Relaxed point defects in Sr2GeO4 (Pna21)

Each is one defect in a periodic cell, named by the atoms that it adds and removes. Nearby atoms may have rearranged, and its site needn't be the most stable one. Unless it was free, the lattice is the bulk crystal's, which may come from another functional.

One interstitial Fe atom (FeGe16O64Sr32, charge +1, atomic moments summing to 3 μB), loosely relaxed in r2SCAN:
113
Lattice="0 5.8769 -9.9359 0 -5.8769 -9.9359 -14.3062 0 0" pbc="T T T"
O -11.451 0.769 -18.539
O -6.725 0.146 -17.65
O -0.083 -0.295 -17.243
Sr -9.007 1.329 -17.166
Sr -1.826 1.617 -17.117
O -3.609 -0.015 -16.265
Sr -12.502 0.923 -16.199
Sr -5.427 1.746 -16.227
O -10.152 -0.206 -15.601
Ge -10.943 -1.714 -15.031
Ge -3.824 -1.273 -15.038
Sr -7.789 -1.592 -14.929
Sr -0.691 -1.391 -14.914
O -0.649 1.152 -14.878
O -7.793 1.635 -14.861
O -5.429 -1.904 -14.688
O -12.6 -1.195 -14.729
O -5.184 0.924 -13.798
O -12.319 1.854 -13.794
O -10.036 -2.071 -13.529
O -2.897 -0.9 -13.547
Sr -2.913 1.677 -13.486
O -10.014 3.697 -13.53
Sr -10.031 1.151 -13.438
Ge -6.842 1.322 -13.379
Ge -14.015 1.574 -13.429
O -7.596 -0.131 -12.659
O -0.408 3.05 -12.683
O -0.374 -2.82 -12.584
O -14.26 0.253 -12.285
O -7.053 2.686 -12.285
O -7.06 -3.219 -12.218
Sr -12.486 -1.576 -12.203
Sr -5.316 -1.353 -12.179
Sr -12.436 4.253 -12.227
Sr -5.301 4.554 -12.167
O -3.556 -2.983 -11.303
Sr -8.824 -1.75 -11.259
Sr -1.767 -1.17 -11.29
O -3.525 2.897 -11.313
Sr -8.862 4.116 -11.252
O -10.699 -0.029 -11.23
Sr -1.772 4.694 -11.215
O -11.485 -3.221 -10.679
O -4.203 0.199 -10.653
O -11.355 2.723 -10.693
Ge -10.548 -4.634 -10.08
Ge -10.485 1.289 -10.06
Sr -13.672 1.436 -10.065
Ge -3.337 1.654 -10.064
Sr -13.681 -4.604 -9.979
Ge -3.367 -4.206 -10.034
Sr -6.52 -4.258 -9.91
O -6.5 -1.698 -9.87
O -13.674 -1.093 -9.882
Sr -6.489 1.622 -9.94
O -6.517 4.19 -9.895
O -13.684 4.572 -9.928
O -1.753 -4.847 -9.714
O -8.967 -3.925 -9.73
O -1.726 1.02 -9.713
O -8.879 1.933 -9.741
O -1.995 -1.994 -8.901
O -9.06 -0.882 -8.832
O -1.97 3.876 -8.823
O -9.114 4.931 -8.823
Sr -11.301 -1.646 -8.737
O -11.402 0.908 -8.571
O -4.256 2.076 -8.583
Sr -11.367 4.094 -8.557
O -4.264 -3.746 -8.547
Ge -0.373 -1.52 -8.493
Sr -4.252 -1.183 -8.522
Sr -4.247 4.645 -8.496
Ge -7.42 -1.321 -8.386
Ge -0.299 4.243 -8.427
Ge -7.448 4.544 -8.414
O -13.862 -3.055 -7.859
O -13.86 2.763 -7.756
O -6.65 0.137 -7.703
O -7.27 -2.669 -7.262
O -7.221 3.211 -7.288
Sr -8.943 1.339 -7.216
Sr -1.852 1.597 -7.22
O -0.218 -0.405 -7.123
O -10.827 -2.91 -6.384
Fe -13.07 -2.096 -6.442
O -3.605 -0.029 -6.314
Sr -12.578 1.203 -6.335
Sr -5.405 1.77 -6.28
O -10.72 2.934 -6.343
O -2.972 3.142 -5.698
O -2.836 -2.695 -5.574
O -9.935 -0.216 -5.585
Ge -10.792 -1.681 -5.102
Ge -3.8 -1.271 -5.069
Sr -7.723 -1.643 -4.911
O -12.505 -1.145 -4.874
O -0.639 1.4 -4.924
O -7.778 1.741 -4.909
O -5.385 -1.953 -4.75
Sr -0.794 -1.151 -4.682
O -5.195 0.952 -3.862
O -12.3 1.849 -3.87
O -2.968 -0.783 -3.542
Sr -9.999 1.25 -3.516
Sr -2.951 1.775 -3.533
Ge -6.85 1.346 -3.438
Ge -13.983 1.622 -3.434
O -7.604 -0.131 -2.76
O -14.271 0.191 -2.43
O -10.686 -0.007 -1.392
O -4.257 0.208 -0.635

One interstitial Fe atom (FeGe16O64Sr32, charge +3, atomic moments summing to 4.8 μB), loosely relaxed in r2SCAN:
113
Lattice="0 5.8769 -9.9359 0 -5.8769 -9.9359 -14.3062 0 0" pbc="T T T"
O -11.435 0.701 -18.594
O -6.773 0.153 -17.644
O -0.189 -0.387 -17.193
Sr -8.998 1.332 -17.203
Sr -1.905 1.556 -17.058
Sr -12.491 0.635 -16.433
Sr -5.49 1.724 -16.255
O -3.696 -0.024 -16.238
O -10.185 -0.168 -15.636
Ge -10.927 -1.701 -15.045
Sr -7.741 -1.556 -14.975
Ge -3.858 -1.29 -15.013
Sr -0.745 -1.462 -14.895
O -7.861 1.645 -14.862
O -12.594 -1.187 -14.746
O -1.003 1.008 -14.748
O -5.424 -2.006 -14.641
O -12.811 2.214 -14.562
O -5.288 0.799 -13.859
O -10.062 3.543 -13.586
O -10.026 -1.994 -13.535
O -2.952 -0.971 -13.495
Ge -14.196 1.618 -13.536
Sr -3.11 1.677 -13.489
Sr -10.011 1.039 -13.438
Ge -6.895 1.32 -13.388
O -0.409 3.098 -12.689
O -0.368 -2.786 -12.554
O -7.695 -0.093 -12.646
O -13.935 0.362 -12.332
O -7.016 2.71 -12.317
O -7.042 -3.232 -12.199
Sr -12.435 -1.633 -12.228
Sr -5.325 -1.345 -12.159
Sr -12.465 4.336 -12.18
O -3.544 2.921 -11.311
Sr -8.837 4.115 -11.301
O -3.53 -2.925 -11.211
Sr -8.795 -1.761 -11.238
Sr -1.732 -1.149 -11.235
O -10.7 -0.078 -11.208
Sr -1.819 4.731 -11.194
O -11.356 2.662 -10.829
O -11.467 -3.241 -10.676
O -4.182 0.219 -10.678
Ge -10.521 -4.659 -10.108
Ge -10.466 1.281 -10.094
Sr -13.643 1.444 -10.095
Ge -3.319 1.67 -10.077
Sr -13.669 -4.615 -10.009
Ge -3.346 -4.193 -9.988
Sr -6.504 -4.266 -9.922
O -6.5 -1.708 -9.853
Sr -6.472 1.652 -9.943
O -6.502 4.228 -9.921
O -13.669 4.563 -9.902
O -13.66 -1.178 -9.791
O -8.886 1.972 -9.757
O -1.719 -4.802 -9.67
O -8.954 -3.938 -9.735
O -1.701 1.02 -9.745
O -1.991 3.84 -8.858
O -9.115 4.93 -8.867
Sr -11.3 -1.57 -8.827
O -9.057 -0.855 -8.823
O -1.921 -1.949 -8.702
Sr -11.306 3.993 -8.651
O -11.402 0.973 -8.591
O -4.227 2.055 -8.58
O -4.242 -3.747 -8.497
Sr -4.245 -1.171 -8.534
Sr -4.259 4.622 -8.482
Ge -0.258 -1.67 -8.362
Ge -7.419 -1.313 -8.374
Ge -0.326 4.193 -8.434
Ge -7.452 4.549 -8.448
O -13.896 2.699 -7.783
O -13.769 -3.207 -7.66
O -6.633 0.137 -7.698
O -7.18 3.214 -7.335
O -7.318 -2.65 -7.231
Sr -8.902 1.367 -7.226
Sr -1.902 1.619 -7.233
O -14.048 -0.761 -6.905
O -11.094 -2.635 -6.501
O -10.699 2.956 -6.358
O -3.585 -0.031 -6.324
Sr -12.564 1.289 -6.302
Sr -5.391 1.761 -6.283
Fe -12.982 -2.385 -6.086
O -2.976 3.157 -5.726
O -2.674 -2.616 -5.508
O -9.793 -0.178 -5.521
Ge -10.736 -1.56 -5.062
Ge -3.752 -1.258 -5.063
Sr -7.628 -1.643 -4.889
O -0.621 1.454 -4.935
O -7.78 1.814 -4.913
O -12.439 -0.987 -4.813
O -5.283 -2.06 -4.727
Sr -0.832 -1.037 -4.579
O -5.223 0.891 -3.882
O -12.295 1.915 -3.837
O -2.975 -0.694 -3.524
Sr -9.963 1.34 -3.491
Ge -6.858 1.362 -3.456
Sr -3.032 1.851 -3.5
Ge -13.984 1.667 -3.425
O -7.639 -0.113 -2.796
O -14.281 0.23 -2.427
Sr -5.294 -1.281 -2.229
O -10.667 -0.015 -1.439
O -4.212 0.226 -0.624
